Relaxed structures from a DFT study of SiI3CH3 adsorbed on Si-terminated C54-TiSi2(111)

They can include metastable forms and reference structures, such as a clean host or a free molecule. Learned potentials proposed many of the starting structures, and made any amorphous part.

A slab (CH3I3Si49Ti24), relaxed in rev-vdW-DF2 with the first 30 atoms held:
80
Lattice="11.8869 0 0 -3.2621 11.4608 0 0 0 27.5" pbc="T T F"
Si 0.07 2.651 6
Si 6.014 2.651 6
Si 2.945 6.471 6
Si 8.889 6.471 6
Si -0.123 10.292 6
Si 5.82 10.292 6
Si 3.042 1.896 6.934
Si 8.986 1.896 6.934
Si -0.026 5.716 6.934
Si 5.917 5.716 6.934
Si 2.849 9.536 6.934
Si 8.792 9.536 6.934
Ti 5.072 0.384 7.256
Ti 11.016 0.384 7.256
Ti 2.004 4.204 7.256
Ti 7.947 4.204 7.256
Ti -1.065 8.024 7.256
Ti 4.879 8.024 7.256
Ti -0.968 3.448 8.19
Ti 4.975 3.448 8.19
Ti 1.907 7.269 8.19
Ti 7.85 7.269 8.19
Ti -1.162 11.089 8.19
Ti 4.782 11.089 8.19
Si 1.062 1.936 8.512
Si 7.005 1.936 8.512
Si 3.937 5.757 8.512
Si 9.88 5.757 8.512
Si 0.868 9.577 8.512
Si 6.812 9.577 8.512
Si 3.997 1.209 9.457
Si 9.938 1.212 9.456
Si 0.923 5.035 9.46
Si 6.871 5.031 9.456
Si -2.157 8.867 9.454
Si 3.802 8.854 9.457
Si 8.86 3.448 9.727
Si 2.918 3.452 9.736
Si -0.17 7.287 9.741
Si 5.797 7.279 9.738
Si 2.729 11.094 9.729
Si 8.669 11.102 9.738
Si -0.054 2.697 10.545
Si 5.892 2.698 10.542
Si 2.848 6.538 10.543
Si 8.77 6.537 10.505
Si -0.252 10.335 10.518
Si 5.703 10.339 10.54
Ti 1.991 1.181 11.132
Ti 7.935 1.182 11.12
Ti -1.088 5.001 11.126
Ti 4.866 4.999 11.124
Ti 1.8 8.835 11.133
Ti 7.741 8.822 11.144
Ti 4.951 0.47 11.883
Ti 10.861 0.452 11.897
Ti 1.869 4.256 11.905
Ti 7.79 4.257 11.891
Ti 4.724 8.094 11.899
Ti -1.192 8.091 12.007
Si 0.777 6.548 12.165
Si 3.814 2.746 12.265
Si 9.751 2.749 12.256
Si 6.656 6.564 12.265
Si -2.336 10.404 12.256
Si 3.607 10.395 12.273
Si 8.982 6.381 12.834
Si 0.201 2.615 12.906
Si 6.152 2.608 12.908
Si 3.095 6.406 12.911
Si 5.938 10.258 12.9
Si -0.006 10.352 12.858
H 7.745 8.558 14.847
I -0.52 7.712 15.064
C 7.906 8.327 15.911
H 7.805 7.242 16.066
I -2.072 11.323 16.064
Si -2.289 8.901 16.436
H 7.147 8.853 16.511
I -1.855 8.339 18.789

A slab (CH3I3Si49Ti24), relaxed in rev-vdW-DF2 with the first 30 atoms held:
80
Lattice="11.8869 0 0 -3.2621 11.4608 0 0 0 27.5" pbc="T T F"
Si 0.07 2.651 6
Si 6.014 2.651 6
Si 2.945 6.471 6
Si 8.889 6.471 6
Si -0.123 10.292 6
Si 5.82 10.292 6
Si 3.042 1.896 6.934
Si 8.986 1.896 6.934
Si -0.026 5.716 6.934
Si 5.917 5.716 6.934
Si 2.849 9.536 6.934
Si 8.792 9.536 6.934
Ti 5.072 0.384 7.256
Ti 11.016 0.384 7.256
Ti 2.004 4.204 7.256
Ti 7.947 4.204 7.256
Ti -1.065 8.024 7.256
Ti 4.879 8.024 7.256
Ti -0.968 3.448 8.19
Ti 4.975 3.448 8.19
Ti 1.907 7.269 8.19
Ti 7.85 7.269 8.19
Ti -1.162 11.089 8.19
Ti 4.782 11.089 8.19
Si 1.062 1.936 8.512
Si 7.005 1.936 8.512
Si 3.937 5.757 8.512
Si 9.88 5.757 8.512
Si 0.868 9.577 8.512
Si 6.812 9.577 8.512
Si 3.999 1.211 9.458
Si 9.941 1.21 9.459
Si 0.929 5.031 9.457
Si 6.871 5.03 9.459
Si -2.14 8.852 9.457
Si 3.805 8.851 9.458
Si 2.921 3.453 9.736
Si 8.863 3.451 9.735
Si -0.146 7.271 9.734
Si 5.795 7.273 9.737
Si 2.727 11.092 9.736
Si 8.671 11.093 9.737
Si -0.049 2.702 10.541
Si 5.895 2.703 10.54
Si 2.825 6.521 10.539
Si 8.765 6.522 10.532
Si -0.245 10.347 10.534
Si 5.701 10.342 10.543
Ti 1.993 1.185 11.127
Ti 7.936 1.183 11.128
Ti -1.079 5.003 11.119
Ti 4.867 5.005 11.131
Ti 1.797 8.824 11.122
Ti 7.744 8.824 11.128
Ti 10.868 0.449 11.903
Ti 4.925 0.451 11.899
Ti 1.857 4.271 11.9
Ti 7.8 4.269 11.899
Ti -1.213 8.093 11.892
Ti 4.73 8.09 11.902
Si 3.807 2.752 12.264
Si 9.751 2.753 12.266
Si 0.732 6.572 12.262
Si 6.684 6.574 12.268
Si -2.325 10.396 12.263
Si 3.611 10.391 12.268
Si 0.201 2.608 12.902
Si 6.142 2.607 12.901
Si 3.065 6.436 12.902
Si 9.021 6.424 12.889
Si 0.012 10.242 12.895
Si 5.951 10.244 12.904
I -0.722 5.29 15.878
I 1.423 8.684 16.006
I 9.283 8.856 16.032
Si -0.638 7.577 16.799
C -0.628 7.51 18.663
H 0.249 6.943 19.007
H -1.543 7.015 19.019
H -0.584 8.53 19.07

A slab (CH3I3Si49Ti24), relaxed in rev-vdW-DF2 with the first 30 atoms held:
80
Lattice="11.8869 0 0 -3.2621 11.4608 0 0 0 27.5" pbc="T T F"
Si 0.07 2.651 6
Si 6.014 2.651 6
Si 2.945 6.471 6
Si 8.889 6.471 6
Si -0.123 10.292 6
Si 5.82 10.292 6
Si 3.042 1.896 6.934
Si 8.986 1.896 6.934
Si -0.026 5.716 6.934
Si 5.917 5.716 6.934
Si 2.849 9.536 6.934
Si 8.792 9.536 6.934
Ti 5.072 0.384 7.256
Ti 11.016 0.384 7.256
Ti 2.004 4.204 7.256
Ti 7.947 4.204 7.256
Ti -1.065 8.024 7.256
Ti 4.879 8.024 7.256
Ti -0.968 3.448 8.19
Ti 4.975 3.448 8.19
Ti 1.907 7.269 8.19
Ti 7.85 7.269 8.19
Ti -1.162 11.089 8.19
Ti 4.782 11.089 8.19
Si 1.062 1.936 8.512
Si 7.005 1.936 8.512
Si 3.937 5.757 8.512
Si 9.88 5.757 8.512
Si 0.868 9.577 8.512
Si 6.812 9.577 8.512
Si 3.994 1.212 9.456
Si 9.941 1.209 9.457
Si 0.928 5.031 9.456
Si 6.866 5.035 9.46
Si -2.141 8.854 9.457
Si 3.787 8.867 9.454
Si 2.916 3.448 9.727
Si 8.862 3.452 9.736
Si -0.147 7.279 9.738
Si 5.774 7.287 9.741
Si 2.726 11.102 9.738
Si 8.672 11.094 9.729
Si -0.051 2.698 10.542
Si 5.89 2.697 10.545
Si 2.827 6.537 10.505
Si 8.791 6.538 10.543
Si -0.24 10.339 10.539
Si 5.691 10.335 10.518
Ti 1.992 1.182 11.12
Ti 7.935 1.182 11.132
Ti -1.077 5 11.124
Ti 4.856 5.001 11.126
Ti 1.798 8.822 11.144
Ti 7.743 8.835 11.133
Ti 4.917 0.452 11.897
Ti 10.895 0.47 11.883
Ti 1.847 4.258 11.891
Ti 7.813 4.257 11.905
Ti -1.219 8.094 11.899
Ti 4.751 8.091 12.007
Si 6.721 6.548 12.166
Si 3.807 2.749 12.256
Si 9.758 2.746 12.265
Si 0.712 6.564 12.265
Si -2.337 10.395 12.273
Si 3.608 10.404 12.256
Si 3.038 6.381 12.834
Si 0.208 2.608 12.908
Si 6.144 2.616 12.906
Si 9.038 6.406 12.911
Si -0.007 10.26 12.899
Si 5.937 10.352 12.858
H 1.799 8.555 14.844
I 5.42 7.712 15.064
C 1.957 8.327 15.91
H 1.853 7.243 16.068
I 3.867 11.321 16.067
Si 3.649 8.898 16.436
H 1.199 8.857 16.506
I 4.077 8.333 18.79

A slab (CH3I3Si49Ti24), relaxed in rev-vdW-DF2 with the first 30 atoms held:
80
Lattice="11.8869 0 0 -3.2621 11.4608 0 0 0 27.5" pbc="T T F"
Si 0.07 2.651 6
Si 6.014 2.651 6
Si 2.945 6.471 6
Si 8.889 6.471 6
Si -0.123 10.292 6
Si 5.82 10.292 6
Si 3.042 1.896 6.934
Si 8.986 1.896 6.934
Si -0.026 5.716 6.934
Si 5.917 5.716 6.934
Si 2.849 9.536 6.934
Si 8.792 9.536 6.934
Ti 5.072 0.384 7.256
Ti 11.016 0.384 7.256
Ti 2.004 4.204 7.256
Ti 7.947 4.204 7.256
Ti -1.065 8.024 7.256
Ti 4.879 8.024 7.256
Ti -0.968 3.448 8.19
Ti 4.975 3.448 8.19
Ti 1.907 7.269 8.19
Ti 7.85 7.269 8.19
Ti -1.162 11.089 8.19
Ti 4.782 11.089 8.19
Si 1.062 1.936 8.512
Si 7.005 1.936 8.512
Si 3.937 5.757 8.512
Si 9.88 5.757 8.512
Si 0.868 9.577 8.512
Si 6.812 9.577 8.512
Si 3.996 1.211 9.454
Si 9.934 1.214 9.46
Si 0.928 5.033 9.457
Si 6.855 5.045 9.454
Si -2.139 8.85 9.457
Si 3.802 8.852 9.456
Si 2.922 3.458 9.737
Si 8.841 3.466 9.738
Si -0.146 7.273 9.728
Si 5.796 7.281 9.74
Si 2.722 11.089 9.728
Si 8.668 11.092 9.737
Si -0.026 2.719 10.544
Si 5.895 2.712 10.507
Si 2.827 6.521 10.542
Si 8.758 6.513 10.517
Si -0.244 10.34 10.542
Si 5.697 10.338 10.547
Ti 1.991 1.178 11.121
Ti 7.924 1.182 11.129
Ti -1.074 5.016 11.133
Ti 4.867 4.999 11.14
Ti 1.798 8.823 11.118
Ti 7.742 8.821 11.132
Ti 4.917 0.442 11.891
Ti 10.881 0.434 11.907
Ti 1.848 4.273 11.897
Ti -1.182 8.11 11.884
Ti 4.721 8.092 11.896
Ti 7.82 4.273 12.003
Si 9.794 2.727 12.156
Si 3.774 2.743 12.264
Si 0.74 6.576 12.271
Si 6.669 6.583 12.268
Si -2.321 10.386 12.266
Si 3.613 10.391 12.257
Si 6.095 2.581 12.841
Si 0.223 2.584 12.913
Si 3.076 6.424 12.904
Si 9.002 6.537 12.855
Si 0.018 10.251 12.906
Si 5.95 10.252 12.908
I 8.522 3.874 15.066
I 4.605 4.434 15.915
I 7.159 7.544 16.146
Si 6.882 5.129 16.528
C 7.264 4.706 18.307
H 7.144 3.625 18.465
H 8.296 4.999 18.546
H 6.572 5.248 18.967

A slab (CH3I3Si49Ti24), relaxed in rev-vdW-DF2 with the first 30 atoms held:
80
Lattice="11.8869 0 0 -3.2621 11.4608 0 0 0 27.5" pbc="T T F"
Si 0.07 2.651 6
Si 6.014 2.651 6
Si 2.945 6.471 6
Si 8.889 6.471 6
Si -0.123 10.292 6
Si 5.82 10.292 6
Si 3.042 1.896 6.934
Si 8.986 1.896 6.934
Si -0.026 5.716 6.934
Si 5.917 5.716 6.934
Si 2.849 9.536 6.934
Si 8.792 9.536 6.934
Ti 5.072 0.384 7.256
Ti 11.016 0.384 7.256
Ti 2.004 4.204 7.256
Ti 7.947 4.204 7.256
Ti -1.065 8.024 7.256
Ti 4.879 8.024 7.256
Ti -0.968 3.448 8.19
Ti 4.975 3.448 8.19
Ti 1.907 7.269 8.19
Ti 7.85 7.269 8.19
Ti -1.162 11.089 8.19
Ti 4.782 11.089 8.19
Si 1.062 1.936 8.512
Si 7.005 1.936 8.512
Si 3.937 5.757 8.512
Si 9.88 5.757 8.512
Si 0.868 9.577 8.512
Si 6.812 9.577 8.512
Si 3.994 1.212 9.456
Si 9.941 1.209 9.457
Si 0.928 5.031 9.456
Si 6.866 5.035 9.46
Si -2.141 8.854 9.457
Si 3.787 8.867 9.454
Si 2.916 3.448 9.727
Si 8.862 3.452 9.736
Si -0.146 7.279 9.738
Si 5.774 7.287 9.741
Si 2.726 11.102 9.738
Si 8.672 11.094 9.729
Si -0.051 2.699 10.542
Si 5.89 2.697 10.545
Si 2.827 6.537 10.506
Si 8.791 6.538 10.543
Si -0.24 10.339 10.539
Si 5.691 10.335 10.518
Ti 1.992 1.182 11.12
Ti 7.935 1.182 11.132
Ti -1.077 5 11.124
Ti 4.856 5.002 11.126
Ti 1.798 8.822 11.144
Ti 7.743 8.835 11.133
Ti 4.917 0.452 11.897
Ti 10.895 0.47 11.883
Ti 1.847 4.258 11.891
Ti 7.813 4.257 11.905
Ti -1.219 8.094 11.899
Ti 4.751 8.091 12.007
Si 6.721 6.548 12.165
Si 3.808 2.75 12.256
Si 9.758 2.746 12.265
Si 0.712 6.564 12.266
Si -2.337 10.395 12.273
Si 3.608 10.404 12.256
Si 3.038 6.382 12.834
Si 0.208 2.608 12.907
Si 6.144 2.615 12.906
Si 9.038 6.407 12.911
Si -0.007 10.26 12.899
Si 5.937 10.353 12.858
H 1.81 8.583 14.844
I 5.426 7.712 15.063
C 1.967 8.344 15.908
H 1.862 7.259 16.055
I 3.893 11.328 16.073
Si 3.662 8.906 16.437
H 1.211 8.869 16.509
I 4.087 8.334 18.789
